Relaxed surfaces of Zr4NbB8TlHgCd (P3m1)

Miller indices refer to the conventional cell with roughly a = 3.2 Å, c = 24.3 Å. A slab's termination, or an adsorbate's site, needn't be the most stable one. Unless it was free, the lattice is the bulk crystal's, which may come from another functional.

A (0001) slab (8 B, 1 Cd, 1 Hg, 1 Nb, 1 Tl and 4 Zr atoms), relaxed in r2SCAN with the first 10 atoms held:
16
Lattice="3.179 0 0 -1.5895 2.7531 0 0 0 36.7516" pbc="T T F"
Zr 0 0 13.201
B 1.59 0.918 14.98
B 0 1.835 14.98
Zr 0 0 16.757
B 1.59 0.918 18.533
B 0 1.835 18.534
Zr 0 0 20.308
B 1.59 0.918 22.084
B 0 1.835 22.086
Zr 0 0 23.787
Cd 0 1.835 7.511
Nb 0 0 9.891
B 1.59 0.918 11.421
B 0 1.835 11.425
Tl 1.59 0.918 26.383
Hg 1.59 0.918 29.45

A (11-21) slab (56 B, 7 Cd, 7 Hg, 7 Nb, 7 Tl and 28 Zr atoms), relaxed in r2SCAN with the first 44 atoms held:
112
Lattice="5.5063 0 0 2.7531 24.3284 0 0 0 25.9379" pbc="T T F"
B 3.671 18.697 10.929
B 7.342 18.697 10.929
Zr 5.506 20.469 11.045
B 3.671 22.244 11.161
B 7.342 22.243 11.161
Zr 5.506 24.017 11.277
B 0.918 1.461 11.393
B 4.589 1.461 11.393
Zr 2.753 3.232 11.509
B 0.918 5.004 11.625
B 4.589 5.006 11.625
Zr 2.753 6.703 11.736
Tl 6.424 9.265 11.904
Hg 6.424 12.156 12.093
Cd 4.589 14.676 12.258
Nb 2.753 17.061 12.415
B 4.589 18.593 12.515
B 6.424 18.593 12.515
Zr 2.753 20.365 12.631
B 4.589 22.139 12.747
B 6.424 22.14 12.747
Zr 2.753 23.913 12.863
B 1.835 1.357 12.979
B 3.671 1.357 12.979
Zr 5.506 3.128 13.095
B 1.835 4.902 13.211
B 3.671 4.9 13.211
Zr 5.506 6.599 13.322
Tl 3.671 9.161 13.49
Hg 3.671 12.052 13.68
Cd 1.835 14.572 13.845
Nb 5.506 16.957 14.001
B 3.671 18.489 14.101
B 7.342 18.489 14.101
Zr 5.506 20.261 14.217
B 3.671 22.036 14.333
B 7.342 22.035 14.333
Zr 5.506 23.809 14.449
B 0.918 1.253 14.565
B 4.589 1.253 14.565
Zr 2.753 3.024 14.681
B 0.918 4.796 14.797
B 4.589 4.799 14.798
Zr 2.753 6.495 14.909
Nb 5.503 17.462 7.814
B 3.666 18.837 7.837
B 7.334 18.838 7.84
Zr 5.502 20.71 7.846
Cd 7.068 14.935 7.885
B 3.616 22.425 8.088
B 7.396 22.426 8.09
Zr 5.506 24.22 8.052
B 0.856 1.644 8.322
B 4.646 1.643 8.322
Zr 2.752 3.369 8.296
Tl 1.075 9.334 8.341
Hg 6.014 12.206 8.349
Zr 2.741 6.594 8.379
B 0.885 5.152 8.513
B 4.618 5.163 8.5
Cd 4.401 14.813 9.048
Nb 2.74 17.299 9.243
B 4.586 18.867 9.381
B 6.417 18.876 9.38
Zr 2.752 20.57 9.418
B 4.604 22.363 9.558
B 6.407 22.364 9.557
Zr 2.753 24.109 9.669
B 1.849 1.535 9.79
B 3.656 1.534 9.789
Zr 5.505 3.321 9.897
Tl 3.785 9.325 9.913
Hg 3.311 12.173 9.93
B 1.846 5.059 10.033
B 3.66 5.054 10.026
Zr 5.512 6.767 10.069
Cd 1.797 14.721 10.832
Nb 5.505 17.176 10.809
Tl 6.42 9.039 15.336
Hg 6.368 11.925 15.31
Cd 4.513 14.417 15.522
Nb 2.751 16.876 15.604
B 4.594 18.448 15.657
B 6.424 18.46 15.656
Zr 2.756 20.148 15.842
B 4.605 21.943 15.937
B 6.409 21.942 15.938
Zr 2.754 23.688 16.054
B 1.85 1.114 16.164
B 3.657 1.112 16.164
Zr 5.506 2.895 16.291
B 1.847 4.639 16.389
B 3.659 4.631 16.391
Zr 5.506 6.319 16.577
Cd 1.778 14.347 16.99
Nb 5.533 16.856 17.031
Tl 3.755 8.846 17.135
Hg 3.594 11.829 17.084
B 3.682 18.224 17.185
B 7.345 18.239 17.181
Zr 5.507 20.078 17.418
B 3.619 21.813 17.404
B 7.4 21.814 17.401
B 0.858 1.027 17.634
B 4.648 1.028 17.633
Zr 5.507 23.587 17.672
Zr 2.752 2.729 17.885
B 0.886 4.524 17.908
B 4.619 4.527 17.915
Zr 2.759 5.927 18.243
Hg 6.364 11.542 18.477
Tl 1.083 8.584 18.718

A (0001) slab (8 B, 1 Cd, 1 Hg, 1 Nb, 1 Tl and 4 Zr atoms), relaxed in r2SCAN with the first 12 atoms held:
16
Lattice="3.179 0 0 -1.5895 2.7531 0 0 0 36.3791" pbc="T T F"
Nb 0 0 12.416
B 1.59 0.918 13.951
B 0 1.835 13.95
Zr 0 0 15.726
B 1.59 0.918 17.505
B 0 1.835 17.504
Zr 0 0 19.282
B 1.59 0.918 21.058
B 0 1.835 21.059
Zr 0 0 22.833
B 1.59 0.918 24.609
B 0 1.835 24.611
Hg 1.59 0.918 7.295
Cd 0 1.835 10.025
Zr 0 0 26.306
Tl 1.59 0.918 28.946

A (11-24) slab (56 B, 7 Cd, 7 Hg, 7 Nb, 7 Tl and 28 Zr atoms), relaxed in r2SCAN with the first 48 atoms held:
112
Lattice="5.5063 0 0 0 25.0952 0 0 0 27.7466" pbc="T T F"
Zr 2.753 1.421 11.677
Tl 3.671 7.673 11.671
B 1.835 20.959 11.865
B 3.671 20.96 11.865
B 0.918 3.139 12.127
B 4.589 3.142 12.128
Nb 2.753 15.634 12.113
Zr 0 22.679 12.315
Hg 3.671 10.476 12.405
B 0.918 17.119 12.502
B 4.589 17.118 12.502
Zr 2.753 4.786 12.558
B 1.835 24.397 12.765
B 3.671 24.397 12.765
Cd 1.835 12.918 13.045
Zr 2.753 18.836 12.952
Zr 0 1.019 13.215
Tl 0.918 7.27 13.209
B 0.918 20.557 13.403
B 4.589 20.557 13.402
B 1.835 2.739 13.665
B 3.671 2.737 13.665
Nb 0 15.231 13.651
Hg 0.918 10.073 13.943
Zr 2.753 22.276 13.853
B 1.835 16.716 14.04
B 3.671 16.716 14.04
Zr 0 4.384 14.096
B 0.918 23.994 14.303
B 4.589 23.995 14.303
Zr 0 18.434 14.489
Cd 4.589 12.516 14.583
Tl 3.671 6.868 14.747
Zr 2.753 0.616 14.752
B 1.835 20.154 14.94
B 3.671 20.155 14.94
B 0.918 2.334 15.202
B 4.589 2.336 15.203
Nb 2.753 14.828 15.188
Zr 0 21.874 15.39
Hg 3.671 9.67 15.481
Zr 2.753 3.981 15.634
B 0.918 16.314 15.577
B 4.589 16.313 15.577
B 1.835 23.592 15.84
B 3.671 23.592 15.84
Zr 2.753 18.031 16.027
Cd 1.835 12.113 16.12
Nb 5.468 16.896 7.731
B 1.833 18.23 7.969
B 3.672 18.24 7.967
Zr 5.501 20.105 8.329
Cd 4.39 14.105 8.6
B 1.888 21.732 8.881
B 3.618 21.736 8.882
Hg 3.573 11.298 9.028
Nb 2.738 16.501 9.122
Zr 5.506 23.509 9.194
B 0.911 18.019 9.487
B 4.579 18.017 9.499
B 1.895 0.089 9.795
B 3.609 0.089 9.795
Zr 2.748 19.662 9.843
Tl 0.876 8.012 9.883
Cd 1.681 13.728 9.96
Zr 5.505 1.802 10.108
B 0.902 21.392 10.315
B 4.603 21.393 10.316
Hg 0.859 10.881 10.456
Nb 0.001 16.071 10.552
B 1.87 3.528 10.664
B 3.628 3.526 10.669
Zr 5.499 4.991 10.813
Zr 2.753 23.087 10.753
B 1.821 17.549 11.003
B 3.672 17.545 10.994
B 0.903 24.789 11.208
B 4.602 24.789 11.208
Zr 5.504 19.263 11.433
Cd 4.596 13.311 11.587
Zr 0.001 0.185 16.283
B 0.902 19.749 16.494
B 4.605 19.75 16.493
B 3.666 1.903 16.75
Tl 0.898 6.377 16.659
Nb 0.003 14.516 16.671
B 1.832 1.912 16.754
Zr 2.754 21.442 16.939
B 1.851 15.863 17.012
B 3.665 15.86 17.022
Zr 5.487 3.496 17.237
Hg 1.117 9.266 17.179
B 0.905 23.132 17.38
B 4.601 23.134 17.38
Cd 4.698 11.704 17.589
Zr 0 17.624 17.585
Zr 2.753 24.846 17.845
B 1.895 19.342 17.9
B 3.614 19.341 17.901
B 0.909 1.412 18.281
B 4.594 1.415 18.281
Tl 3.621 5.968 18.416
Zr 0 21.025 18.512
Hg 3.872 8.931 18.572
Zr 2.758 3.052 18.761
B 1.887 22.762 18.815
B 3.615 22.763 18.814
Zr 0 24.356 19.382
B 1.869 1.038 19.761
B 3.631 1.042 19.751
Tl 0.747 5.225 19.943
Zr 0.012 2.315 20.345

A (11-23) slab (56 B, 7 Cd, 7 Hg, 7 Nb, 7 Tl and 28 Zr atoms), relaxed in r2SCAN with the first 45 atoms held:
112
Lattice="5.5063 0 0 2.7531 24.7404 0 0 0 27.0367" pbc="T T F"
B 1.835 4.004 11.41
B 3.671 4.001 11.41
B 3.671 21.465 11.6
B 7.342 21.464 11.6
Zr 5.506 5.672 11.738
Cd 4.589 13.818 11.718
Zr 5.506 23.209 11.943
Tl 3.671 8.192 12.233
Nb 2.753 16.164 12.179
B 0.918 0.211 12.285
B 4.589 0.211 12.285
B 4.589 17.67 12.475
B 6.424 17.671 12.475
Zr 2.753 1.952 12.627
Hg 3.671 11.035 12.791
Zr 2.753 19.413 12.817
B 0.918 3.695 12.97
B 4.589 3.697 12.97
B 4.589 21.158 13.16
B 6.424 21.159 13.16
Zr 2.753 5.366 13.298
Cd 1.835 13.512 13.278
Zr 2.753 22.902 13.503
Nb 5.506 15.858 13.739
Tl 0.918 7.885 13.793
B 4.589 24.645 13.845
B 6.424 24.645 13.845
B 3.671 17.365 14.035
B 7.342 17.364 14.035
Zr 5.506 1.646 14.187
Hg 6.424 10.728 14.351
Zr 5.506 19.107 14.377
B 1.835 3.391 14.53
B 3.671 3.389 14.529
B 3.671 20.852 14.72
B 7.342 20.851 14.72
Cd 4.589 13.206 14.838
Zr 5.506 5.059 14.858
Zr 5.506 22.596 15.062
Nb 2.753 15.552 15.299
Tl 3.671 7.579 15.352
B 3.671 24.338 15.405
B 7.342 24.339 15.405
B 4.589 17.058 15.594
B 6.424 17.058 15.595
Nb 5.471 17.151 7.73
B 3.677 18.514 7.879
B 7.341 18.502 7.879
Zr 5.501 20.39 8.123
B 7.395 22.05 8.575
B 3.618 22.054 8.575
Cd 4.382 14.431 8.738
Zr 5.505 23.844 8.775
Tl 3.704 8.796 8.857
Nb 2.738 16.848 9.135
Hg 3.409 11.706 9.18
B 0.858 0.81 9.267
B 4.647 0.809 9.268
B 4.582 18.381 9.423
B 6.42 18.386 9.41
Zr 2.752 2.547 9.474
Zr 2.75 20.046 9.662
B 0.882 4.302 9.928
B 4.624 4.3 9.923
Zr 2.76 5.771 9.981
B 4.603 21.801 10.027
B 6.408 21.801 10.026
Cd 1.708 14.115 10.077
Tl 0.948 8.421 10.365
Zr 2.753 23.52 10.358
Nb 5.52 16.509 10.593
B 1.85 0.507 10.705
B 3.656 0.506 10.704
Hg 6.23 11.327 10.711
B 3.673 18.003 10.943
Zr 5.507 2.269 11.041
B 7.332 18.011 10.952
Zr 5.504 19.743 11.275
Zr 2.756 1.317 15.741
Hg 3.711 10.413 15.858
Zr 2.755 18.761 15.975
B 0.923 3.063 16.095
B 4.593 3.069 16.098
B 4.605 20.54 16.299
B 6.409 20.539 16.3
Zr 2.753 4.697 16.471
Zr 2.754 22.26 16.639
Cd 2.048 13.001 16.694
Nb 5.509 15.31 16.784
B 4.603 23.983 16.973
B 6.413 23.981 16.973
B 3.669 16.68 17.065
B 7.348 16.683 17.061
Zr 5.511 0.986 17.333
Tl 0.972 7.177 17.327
Zr 5.509 18.478 17.522
Hg 1.188 10.106 17.648
B 1.851 2.682 17.653
B 3.67 2.678 17.65
B 3.614 20.222 17.729
B 7.402 20.224 17.73
Cd 4.85 12.487 17.877
Zr 5.523 4.339 18.034
Zr 5.508 21.947 18.232
B 3.616 23.704 18.422
B 7.398 23.703 18.424
Zr 2.757 0.609 18.891
Tl 3.699 6.693 18.992
Hg 3.915 9.646 18.954
B 0.893 2.407 19.151
B 4.625 2.4 19.157
Zr 2.782 3.742 19.623
